Relaxed point defects in Ag2Ga3Mg2NaS8 (P2)

Each is one defect in a periodic cell, named by the atoms that it adds and removes. Nearby atoms may have rearranged, and its site needn't be the most stable one. Unless it was free, the lattice is the bulk crystal's, which may come from another functional.

Mg in place of one Na atom (Ag16Ga24Mg17Na7S64, charge +1), relaxed in r2SCAN:
128
Lattice="11.4629 -10.8605 -0.0029 -11.4629 -10.8605 0.0029 0.0429 -10.8605 -11.469" pbc="T T T"
Ag 5.796 -21.855 -11.451
Ga -8.554 -19.207 -11.465
Ga -2.841 -19.169 -11.461
Ga 2.909 -19.156 -11.466
Ga 5.772 -16.462 -11.468
Na -2.792 -13.658 -11.458
Na 2.91 -13.65 -11.465
Ga -5.703 -16.457 -11.424
S -1.377 -28.624 -10.239
S -7.166 -17.788 -10.227
S -1.426 -17.781 -10.24
S 4.308 -17.785 -10.227
S 1.386 -26.004 -10.111
S 1.648 -20.409 -10.063
S -4.45 -26.118 -9.996
S -9.796 -20.407 -10.024
S -4.081 -20.4 -10.037
S 7.41 -20.389 -10.034
S -4.432 -15.251 -10.002
S 1.284 -15.252 -10.006
S 4.201 -23.146 -9.915
S -7.161 -23.033 -9.804
S -1.444 -23.032 -9.829
S -1.422 -12.168 -9.801
Mg 0.025 -24.466 -8.619
Ga -2.842 -21.76 -8.606
Ga 2.847 -21.765 -8.631
Ag -5.709 -19.132 -8.592
Ag 0.026 -19.12 -8.608
Ag 5.772 -19.115 -8.601
Mg -8.555 -16.512 -8.583
Mg -2.819 -16.518 -8.581
Mg 2.897 -16.497 -8.599
Mg 8.629 -16.511 -8.613
Mg -5.71 -13.662 -8.618
Mg 0.038 -13.633 -8.595
Mg 5.765 -13.626 -8.599
Ga -2.829 -10.905 -8.607
Ga 2.9 -10.913 -8.599
Ag 0.031 -8.276 -8.596
S -4.222 -23.039 -7.388
S 1.503 -23.047 -7.397
S -4.286 -12.159 -7.44
S 1.502 -12.175 -7.388
S -1.18 -26.126 -7.242
S -7.339 -20.412 -7.156
S -1.606 -20.404 -7.177
S 4.12 -20.434 -7.219
S -6.957 -15.251 -7.194
S -1.225 -15.24 -7.18
S 4.512 -15.247 -7.191
S -1.61 -9.547 -7.167
S -9.971 -17.803 -6.964
S -4.248 -17.798 -6.969
S 1.485 -17.79 -6.978
S 7.219 -17.778 -6.969
Ga 2.88 -19.199 -5.758
Ag 0.017 -21.855 -5.74
Ga -2.843 -19.188 -5.732
Ga -5.705 -16.474 -5.732
Ga 0.017 -16.472 -5.735
Ga 5.743 -16.469 -5.734
Na -8.567 -13.654 -5.715
Na 2.892 -13.652 -5.735
Na 8.618 -13.689 -5.736
Na -2.845 -13.593 -5.732
Ag -5.716 -10.989 -5.737
Ag 0.028 -10.991 -5.743
Ag 5.761 -10.991 -5.739
Ga -2.845 -8.316 -5.734
Ga 2.895 -8.339 -5.712
Ga 0.032 -5.61 -5.738
S -7.174 -17.789 -4.489
S -1.44 -17.793 -4.497
S 4.281 -17.799 -4.505
S -1.447 -6.915 -4.503
S -4.082 -20.407 -4.29
S 1.651 -20.413 -4.313
S -10.201 -15.248 -4.275
S -4.464 -15.241 -4.286
S 1.268 -15.249 -4.271
S 1.652 -9.574 -4.254
S -4.082 -9.547 -4.303
S 6.953 -15.265 -4.228
S -1.461 -23.039 -4.081
S -7.179 -12.169 -4.074
S 4.282 -12.177 -4.068
S -1.398 -12.155 -4.03
Ag 0.02 -19.133 -2.881
Mg -2.871 -16.518 -2.882
Mg 2.863 -16.513 -2.884
Mg -5.724 -13.634 -2.867
Ga -8.586 -10.911 -2.868
Ga -2.859 -10.904 -2.865
Ga 8.619 -10.902 -2.865
Ag -5.723 -8.274 -2.878
Ag 0.005 -8.253 -2.877
Ag 5.747 -8.262 -2.868
Mg -2.856 -5.65 -2.857
Mg 2.875 -5.639 -2.868
Mg 0.011 -2.765 -2.868
Mg 0.021 -13.66 -2.846
Mg 5.752 -13.606 -2.849
Ga 2.928 -10.902 -2.84
S -9.984 -12.174 -1.658
S -4.26 -12.17 -1.666
S 1.574 -12.283 -1.556
S 7.225 -12.176 -1.639
S -6.975 -15.253 -1.459
S -1.26 -15.248 -1.462
S -1.24 -4.396 -1.469
S -1.61 -20.398 -1.434
S 4.387 -15.143 -1.358
S -7.355 -9.544 -1.439
S -1.639 -9.523 -1.442
S 4.123 -9.545 -1.407
S -4.265 -17.785 -1.227
S 1.476 -17.791 -1.241
S -4.313 -6.905 -1.229
S 1.465 -6.928 -1.241
Ga 0.014 -16.457 -0.044
Na -2.9 -13.654 0.002
Mg 2.865 -13.642 -0.001
Ag -5.739 -11.002 -0.004
Ag -0.031 -10.986 -0.031
Ga 8.614 -8.309 -0.008
Ga 0.002 -5.601 -0.003
Ag 0.007 -0.136 -0.003

Ga in place of one Mg atom (Ag16Ga25Mg15Na8S64, charge +1), relaxed in r2SCAN:
128
Lattice="11.4629 -10.8605 -0.0029 -11.4629 -10.8605 0.0029 0.0429 -10.8605 -11.469" pbc="T T T"
Ga -0.022 -27.283 -11.463
Ag 5.776 -21.832 -11.468
Ga -2.794 -19.185 -11.459
Ga 8.623 -19.168 -11.468
Ga -5.678 -16.462 -11.459
Ga 0.048 -16.458 -11.467
Na 2.907 -13.633 -11.452
Ga -8.57 -19.154 -11.437
S -1.434 -28.619 -10.215
S -7.156 -17.764 -10.207
S -1.417 -17.778 -10.227
S 4.302 -17.798 -10.225
S -4.472 -26.095 -10.011
S 1.228 -25.996 -9.961
S -3.994 -20.466 -10.027
S -9.803 -20.393 -10.021
S 1.634 -20.408 -10.048
S 7.392 -20.381 -10.023
S -4.432 -15.24 -10.008
S 1.283 -15.241 -10.006
S -1.355 -23.132 -9.775
S 4.284 -23.054 -9.825
S -7.156 -23.005 -9.804
S -1.432 -12.161 -9.813
Ga 2.866 -21.782 -8.669
Ga 0.033 -24.49 -8.603
Ag -5.661 -19.15 -8.64
Ag 5.729 -19.15 -8.563
Ag 0.033 -19.092 -8.601
Mg -8.542 -16.464 -8.574
Mg -2.829 -16.498 -8.595
Mg 2.893 -16.497 -8.605
Mg 8.608 -16.464 -8.628
Mg -5.678 -13.62 -8.604
Mg 0.031 -13.615 -8.6
Mg 5.743 -13.621 -8.598
Ga -2.827 -10.891 -8.608
Ga 2.896 -10.893 -8.594
Ag 0.033 -8.252 -8.605
Ga -2.801 -21.783 -8.532
S -4.215 -23.06 -7.376
S 1.421 -23.134 -7.429
S 1.501 -12.164 -7.39
S -4.238 -12.144 -7.397
S -1.162 -25.995 -7.243
S 4.058 -20.462 -7.177
S -7.325 -20.381 -7.18
S -1.571 -20.405 -7.155
S -6.926 -15.232 -7.188
S -1.223 -15.238 -7.193
S 4.494 -15.238 -7.192
S -1.592 -9.528 -7.18
S -9.964 -17.761 -6.986
S -4.237 -17.799 -6.976
S 1.48 -17.777 -6.975
S 7.22 -17.763 -6.995
Ga -2.828 -8.292 -5.764
Ag 0.026 -21.85 -5.707
Ga -2.838 -19.174 -5.723
Ga 2.857 -19.184 -5.743
Ga -5.69 -16.467 -5.731
Ga 0.014 -16.458 -5.735
Ga 5.741 -16.461 -5.744
Na 8.61 -13.655 -5.683
Na -8.53 -13.64 -5.719
Na -2.847 -13.628 -5.741
Na 2.872 -13.639 -5.716
Ag -5.685 -10.952 -5.726
Ag 0.031 -10.975 -5.738
Ag 5.752 -10.976 -5.742
Ga 2.905 -8.309 -5.739
Ga 0.087 -5.562 -5.742
S -1.433 -6.855 -4.554
S -7.166 -17.777 -4.502
S -1.437 -17.787 -4.492
S 4.283 -17.806 -4.523
S -4.08 -20.4 -4.299
S 1.622 -20.395 -4.29
S 1.26 -15.259 -4.265
S 6.982 -15.267 -4.263
S -10.171 -15.214 -4.264
S -4.461 -15.24 -4.273
S -4.058 -9.492 -4.302
S 1.648 -9.512 -4.305
S -1.454 -23.028 -4.053
S -1.453 -12.155 -4.088
S 4.282 -12.157 -4.079
S -7.175 -12.131 -4.065
Mg -2.866 -16.51 -2.872
Mg 2.881 -16.516 -2.875
Mg -5.721 -13.615 -2.865
Mg 0.011 -13.617 -2.888
Mg 5.743 -13.618 -2.867
Ga -2.847 -10.887 -2.882
Ga 2.877 -10.887 -2.881
Ga 8.61 -10.888 -2.853
Ag -5.719 -8.251 -2.869
Ag 5.742 -8.261 -2.871
Ag -0.011 -8.22 -2.906
Mg -2.861 -5.655 -2.856
Mg 2.887 -5.648 -2.861
Ag 0.036 -19.085 -2.829
Ga -8.591 -10.886 -2.85
Mg 0.013 -2.756 -2.844
S 1.478 -12.168 -1.68
S 7.205 -12.159 -1.654
S -4.261 -12.134 -1.668
S -9.982 -12.158 -1.643
S 4.501 -15.265 -1.472
S -6.982 -15.238 -1.457
S -1.272 -15.214 -1.468
S -1.24 -4.397 -1.467
S -1.626 -20.372 -1.428
S -7.381 -9.49 -1.431
S -1.601 -9.531 -1.446
S 4.101 -9.535 -1.434
S -4.277 -17.778 -1.23
S 1.454 -17.717 -1.179
S -4.263 -6.946 -1.21
S 1.459 -6.925 -1.239
Na 2.877 -13.65 -0.048
Na -2.91 -13.642 -0.01
Ag -5.754 -10.956 -0.013
Ag -0.008 -10.986 -0.036
Ga 2.859 -8.312 -0.008
Ga 5.711 -5.607 -0.003
Na -2.852 -2.781 -0.011
Ag -0.006 -0.115 -0.001

Na in place of one Mg atom (Ag16Ga24Mg15Na9S64, charge -1), relaxed in r2SCAN:
128
Lattice="11.4629 -10.8605 -0.0029 -11.4629 -10.8605 0.0029 0.0429 -10.8605 -11.469" pbc="T T T"
Ag 0.048 -21.868 -11.462
Ag 5.779 -21.86 -11.459
Ag -5.697 -21.811 -11.466
Ga 2.906 -19.182 -11.459
Ga 8.637 -19.171 -11.46
Ga 0.039 -16.463 -11.461
Ga 5.776 -16.456 -11.46
Na 2.895 -13.621 -11.452
Na -2.841 -13.629 -11.443
S -1.429 -28.624 -10.261
S -7.069 -17.828 -10.321
S 1.148 -25.961 -10.165
S -1.423 -17.787 -10.23
S 4.308 -17.783 -10.225
S -9.771 -20.366 -10.053
S -4.438 -26.106 -9.994
S -4.079 -20.358 -10.022
S 1.673 -20.412 -10.025
S 7.405 -20.403 -10.03
S -4.453 -15.264 -10.03
S 1.284 -15.243 -9.999
S -7.162 -23.005 -9.8
S -1.467 -23.003 -9.806
S 4.323 -23.043 -9.79
S -1.413 -12.145 -9.819
Mg -0.011 -24.494 -8.628
Ga 2.898 -21.791 -8.598
Ga -2.863 -21.739 -8.607
Ag -5.73 -19.07 -8.567
Ag 0.028 -19.131 -8.606
Ag 5.765 -19.13 -8.6
Mg -2.86 -16.509 -8.607
Mg 2.896 -16.504 -8.601
Mg 8.651 -16.51 -8.595
Na -8.566 -16.404 -8.599
Mg -5.656 -13.634 -8.57
Mg 0.028 -13.614 -8.598
Mg 5.763 -13.614 -8.605
Ga -2.804 -10.878 -8.593
Ga 2.897 -10.86 -8.603
Ag 0.061 -8.21 -8.64
S 1.478 -23.051 -7.408
S -4.254 -23.009 -7.384
S -4.196 -12.145 -7.394
S 1.494 -12.146 -7.404
S -1.217 -26.125 -7.171
S -1.609 -20.404 -7.173
S 4.121 -20.407 -7.176
S -1.235 -15.242 -7.204
S 4.506 -15.239 -7.202
S -1.589 -9.494 -7.178
S -7.363 -20.363 -7.148
S 1.483 -17.783 -6.978
S 7.213 -17.787 -6.972
S -6.818 -15.102 -7.037
S -10.067 -17.828 -6.878
S -4.242 -17.766 -6.94
Na 8.633 -13.632 -5.758
Ag 0.017 -21.864 -5.747
Ga -2.845 -19.173 -5.745
Ga 2.884 -19.181 -5.743
Ga 0.014 -16.456 -5.745
Ga 5.751 -16.462 -5.743
Ga -5.67 -16.4 -5.677
Na -8.624 -13.67 -5.711
Na -2.86 -13.645 -5.712
Na 2.89 -13.617 -5.743
Ag -5.716 -11.007 -5.745
Ag 0.028 -10.95 -5.741
Ag 5.731 -10.949 -5.74
Ga -2.852 -8.321 -5.721
Ga 2.848 -8.278 -5.708
Ga 0.004 -5.641 -5.686
S -7.168 -17.763 -4.484
S -1.424 -17.804 -4.512
S 4.282 -17.78 -4.509
S -1.486 -6.934 -4.451
S -4.082 -20.388 -4.295
S 1.643 -20.409 -4.315
S 1.267 -15.236 -4.296
S 7.001 -15.231 -4.299
S -4.094 -9.558 -4.303
S 1.652 -9.546 -4.262
S -10.226 -15.257 -4.223
S -4.411 -15.248 -4.185
S -1.456 -23.028 -4.069
S -7.188 -12.191 -4.081
S 4.28 -12.158 -4.072
S -1.446 -12.147 -4.085
Ag 0.028 -19.12 -2.863
Mg -2.857 -16.571 -2.865
Mg 2.864 -16.499 -2.871
Mg 0 -13.624 -2.881
Mg 5.746 -13.624 -2.885
Ga -8.581 -10.911 -2.882
Ga -2.855 -10.903 -2.864
Ga 2.87 -10.909 -2.851
Ga 8.606 -10.892 -2.869
Ag -5.723 -8.266 -2.878
Ag 0.011 -8.267 -2.857
Ag 5.723 -8.262 -2.876
Mg -2.857 -5.615 -2.865
Mg 2.885 -5.64 -2.861
Mg -5.712 -13.623 -2.849
Mg 0.002 -2.764 -2.849
S -9.99 -12.162 -1.661
S 1.479 -12.193 -1.653
S 7.207 -12.168 -1.667
S -4.259 -12.153 -1.643
S 4.509 -15.252 -1.504
S -1.302 -15.248 -1.547
S -7.364 -9.545 -1.471
S -1.632 -20.385 -1.44
S -6.982 -15.233 -1.435
S -1.619 -9.555 -1.428
S 4.107 -9.546 -1.418
S -1.253 -4.37 -1.435
S -4.229 -6.933 -1.28
S -4.291 -17.803 -1.22
S 1.454 -17.763 -1.248
S 1.466 -6.921 -1.225
Ga -0.042 -16.399 -0.055
Na -2.849 -13.654 -0.008
Na 2.913 -13.656 -0.01
Ga -8.562 -8.28 -0.026
Ga -2.863 -8.321 -0.01
Ga -5.72 -5.639 -0.046
Ag 0.018 -0.088 -0.006
